Relaxed point defects in Nb2O5 (C2/m)

Each is one defect in a periodic cell, named by the atoms that it adds and removes. Nearby atoms may have rearranged, and its site needn't be the most stable one. Unless it was free, the lattice is the bulk crystal's, which may come from another functional.

One interstitial S atom (Nb18O45S, charge -1, atomic moments summing to 0.8 μB), loosely relaxed in HSE06:
64
Lattice="-6.5012 -5.7359 3.9744 6.5012 -5.7359 -3.9744 6.3404 -5.7359 7.9721" pbc="T T T"
O 4.605 -5.701 -2.023
Nb 4.506 -9.56 -0.241
Nb 4.546 -5.753 -0.231
O 2.321 -9.557 0.019
O 6.404 -9.568 0.024
O 3.985 -7.645 -0.001
O 6.448 -5.8 0.041
O 2.452 -5.695 0.034
O -0.006 -3.829 0.016
O 4.085 -3.82 0.006
O 0.015 -0.837 -0.008
Nb 1.747 -7.598 0.279
Nb 1.875 -3.822 0.285
S -0.057 -9.556 0.702
O -1.907 -7.661 1.949
O 4.457 -9.546 1.959
O 4.533 -5.702 1.967
O -1.985 -3.812 1.951
O 1.92 -11.552 2.056
O 8.271 -9.551 2.068
O 1.924 -7.551 2.056
O 1.847 -3.815 2.075
Nb 4.529 -13.386 3.748
Nb 4.543 -9.562 3.744
Nb -1.956 -7.629 3.74
Nb 4.531 -5.736 3.75
Nb 11.104 -11.488 3.779
O 6.414 -13.358 3.98
O 4.016 -11.476 4.006
O 8.852 -11.477 4.034
O 2.312 -9.558 3.982
O 6.405 -9.572 3.969
O 10.375 -9.559 3.974
O -4.051 -7.682 4.008
O -0.053 -7.593 4.009
O 4.016 -7.64 4.007
O 6.416 -5.779 3.978
O -2.517 -5.732 3.976
O 3.997 -3.822 3.988
O 2.359 -13.39 4.05
O 2.361 -5.726 4.053
Nb 1.826 -11.474 4.266
Nb 8.336 -9.56 4.277
Nb 1.826 -7.648 4.265
Nb -4.757 -5.784 4.253
Nb 1.803 -3.825 4.263
O 4.422 -9.549 5.927
O -1.973 -7.66 5.939
O 4.562 -13.456 5.972
O 1.851 -11.457 6.045
O 1.847 -7.649 6.043
O 4.574 -5.645 5.973
O 8.247 -13.383 6.075
O 8.235 -9.552 6.056
Nb 4.472 -9.561 7.715
Nb 4.606 -13.37 7.753
O 2.35 -13.375 8.009
O 6.358 -12.547 7.96
O 3.916 -11.458 7.96
O 2.268 -9.558 8.01
O 3.915 -7.658 7.958
Nb 1.806 -11.486 8.262
Nb 1.806 -7.636 8.262
O 1.742 -11.458 10.05

One interstitial S atom (Nb18O45S, charge -2), loosely relaxed in HSE06:
64
Lattice="-6.5012 -5.7359 3.9744 6.5012 -5.7359 -3.9744 6.3404 -5.7359 7.9721" pbc="T T T"
O 4.495 -5.749 -2.023
Nb 4.538 -9.561 -0.255
Nb 4.509 -5.761 -0.236
O 2.499 -9.559 -0.031
O 6.449 -9.562 0.022
O 4.031 -7.647 0.021
O 0.012 -6.848 0.009
O 6.435 -5.769 -0.002
O 0 -3.831 0.002
O 4.071 -3.821 0.019
O 0.011 -0.798 0.013
O 2.43 -5.714 0.059
Nb 1.737 -7.695 0.279
Nb 1.878 -3.823 0.291
S -0.059 -9.553 0.657
O -2.015 -7.617 1.948
O -1.921 -3.806 1.934
O 4.511 -9.543 1.961
O 4.541 -5.718 1.983
O 1.962 -11.509 2.052
O 8.247 -9.555 2.071
O 1.964 -7.597 2.052
O 1.852 -3.817 2.083
Nb 4.532 -9.563 3.744
Nb -1.989 -7.624 3.735
Nb 4.541 -13.381 3.766
Nb 11.117 -11.44 3.798
Nb 4.539 -5.74 3.767
O 10.3 -9.558 3.905
O 2.358 -13.384 4.047
O 6.421 -13.378 4.001
O 4.012 -11.475 4.011
O 8.812 -11.48 4.028
O 2.316 -9.559 3.991
O 6.387 -9.58 3.991
O -4.072 -7.663 4.031
O -0.065 -7.621 3.967
O 4.013 -7.641 4.012
O -2.462 -5.732 3.995
O 2.36 -5.732 4.046
O 4.012 -3.822 4.001
Nb 1.805 -11.474 4.248
Nb 1.808 -7.648 4.246
Nb 8.315 -9.559 4.278
Nb -4.766 -5.689 4.252
Nb 1.818 -3.824 4.268
O 4.432 -9.544 5.924
O 4.536 -13.425 5.982
O 1.821 -11.456 6.031
O -1.965 -7.647 5.957
O 1.816 -7.65 6.029
O 4.546 -5.676 5.982
O 8.27 -13.382 6.082
O 8.247 -9.555 6.063
Nb 4.475 -9.562 7.715
Nb 4.622 -13.417 7.773
O 2.302 -13.372 8.002
O -0.08 -11.488 7.975
O 3.917 -11.459 7.955
O 2.277 -9.557 8.007
O 3.916 -7.654 7.953
Nb 1.822 -11.489 8.264
Nb 1.824 -7.63 8.265
O 1.769 -11.46 10.056
